Relaxed structures from a DFT study of H2O adsorbed on Si(100)-(2×1), with one H on each dimer atom

They can include metastable forms and reference structures, such as a clean host or a free molecule. Learned potentials proposed many of the starting structures, and made any amorphous part.

A slab (H26OSi56), relaxed in r2SCAN+rVV10 with the first 32 atoms held:
83
Lattice="10.8715 0 0 0 10.8715 0 0 0 27" pbc="T T F"
H 0.806 0.806 5.006
H 6.239 0.804 5
H 1.912 1.912 5.006
H 7.35 1.914 5
H 3.524 3.524 5.006
H 8.957 3.522 5
H 4.63 4.63 5.006
H 10.068 4.632 5
H 0.804 6.239 5
H 6.242 6.242 5.006
H 7.348 7.348 5.006
H 1.914 7.35 5
H 3.522 8.957 5
H 8.959 8.959 5.006
H 4.632 10.068 5
H 10.066 10.066 5.006
Si 0 0 5.928
Si 5.436 0 5.928
Si 2.718 2.718 5.928
Si 8.154 2.718 5.928
Si 0 5.436 5.928
Si 5.436 5.436 5.928
Si 2.718 8.154 5.928
Si 8.154 8.154 5.928
Si 4.077 1.359 7.287
Si 9.513 1.359 7.287
Si 1.359 4.077 7.287
Si 6.795 4.077 7.287
Si 4.077 6.795 7.287
Si 9.513 6.795 7.287
Si 1.359 9.513 7.287
Si 6.795 9.513 7.287
Si 8.13 0.024 8.644
Si 5.459 2.694 8.644
Si 10.849 2.741 8.644
Si 8.177 5.413 8.644
Si 2.696 5.459 8.643
Si 0.023 8.132 8.643
Si 5.413 8.178 8.644
Si 2.742 10.849 8.644
Si 1.36 1.36 9.918
Si 4.076 4.075 9.917
Si 6.796 6.796 9.918
Si 9.511 9.512 9.918
Si 6.791 1.356 10.086
Si 9.511 4.075 10.084
Si 1.36 6.796 10.082
Si 4.082 9.518 10.085
Si 10.87 0.002 11.23
Si 2.722 2.715 11.236
Si 5.437 5.434 11.23
Si 8.15 8.157 11.237
Si 5.437 0.001 11.497
Si 8.15 2.714 11.484
Si 0 5.436 11.479
Si 2.722 8.158 11.479
Si 9.584 1.279 12.725
Si 4.006 1.44 12.737
Si 1.435 4.004 12.719
Si 6.714 4.149 12.725
Si 4.151 6.718 12.719
Si 9.44 6.871 12.719
Si 6.876 9.442 12.738
Si 1.282 9.586 12.719
Si 2.194 0.518 13.927
Si 0.496 2.221 13.938
Si 3.221 4.934 13.939
Si 7.657 5.932 13.938
Si 5.954 7.63 13.927
Si 10.37 8.657 13.939
Si 4.924 3.234 13.955
Si 8.67 10.36 13.955
H 2.544 0.142 15.336
H 0.127 2.592 15.336
H 2.839 5.32 15.331
H 8.028 5.562 15.336
H 5.578 7.979 15.336
H 10.756 8.274 15.331
O 5.503 0.067 15.442
H 5.293 2.883 15.355
H 8.319 10.729 15.355
H 4.577 0.221 15.66
H 5.647 10.012 15.662

A slab (H26OSi56), relaxed in r2SCAN+rVV10 with the first 32 atoms held:
83
Lattice="10.8715 0 0 0 10.8715 0 0 0 27" pbc="T T F"
H 0.806 0.806 5.006
H 6.239 0.804 5
H 1.912 1.912 5.006
H 7.35 1.914 5
H 3.524 3.524 5.006
H 8.957 3.522 5
H 4.63 4.63 5.006
H 10.068 4.632 5
H 0.804 6.239 5
H 6.242 6.242 5.006
H 7.348 7.348 5.006
H 1.914 7.35 5
H 3.522 8.957 5
H 8.959 8.959 5.006
H 4.632 10.068 5
H 10.066 10.066 5.006
Si 0 0 5.928
Si 5.436 0 5.928
Si 2.718 2.718 5.928
Si 8.154 2.718 5.928
Si 0 5.436 5.928
Si 5.436 5.436 5.928
Si 2.718 8.154 5.928
Si 8.154 8.154 5.928
Si 4.077 1.359 7.287
Si 9.513 1.359 7.287
Si 1.359 4.077 7.287
Si 6.795 4.077 7.287
Si 4.077 6.795 7.287
Si 9.513 6.795 7.287
Si 1.359 9.513 7.287
Si 6.795 9.513 7.287
Si 8.132 0.022 8.644
Si 5.459 2.695 8.643
Si 10.85 2.74 8.644
Si 8.177 5.412 8.643
Si 2.695 5.461 8.644
Si 0.024 8.131 8.644
Si 5.411 8.177 8.644
Si 2.741 10.848 8.644
Si 1.357 1.354 9.92
Si 4.077 4.078 9.915
Si 6.794 6.795 9.915
Si 9.518 9.516 9.92
Si 6.795 1.358 10.083
Si 9.514 4.077 10.083
Si 1.363 6.8 10.086
Si 4.072 9.509 10.086
Si 2.719 2.717 11.227
Si 5.436 5.436 11.232
Si 8.155 8.154 11.227
Si 0.011 10.861 11.245
Si 5.431 0 11.481
Si 8.157 2.715 11.482
Si 0.001 5.441 11.48
Si 2.713 8.159 11.498
Si 9.592 1.281 12.723
Si 3.994 1.432 12.721
Si 1.432 3.998 12.716
Si 6.722 4.15 12.719
Si 4.152 6.719 12.727
Si 9.44 6.878 12.721
Si 6.874 9.441 12.716
Si 1.287 9.586 12.759
Si 0.507 2.214 13.942
Si 4.938 3.213 13.937
Si 3.235 4.911 13.926
Si 7.659 5.934 13.936
Si 5.961 7.637 13.924
Si 8.658 10.366 13.942
Si 2.211 0.515 13.96
Si 10.357 8.662 13.956
H 0.126 2.605 15.332
H 5.309 2.843 15.335
H 2.855 5.267 15.332
H 8.028 5.565 15.335
H 5.603 8.017 15.331
H 8.269 10.745 15.333
H 2.599 0.18 15.358
O 2.647 8.225 15.446
H 10.692 8.273 15.356
H 2.448 7.298 15.615
H 3.597 8.287 15.593
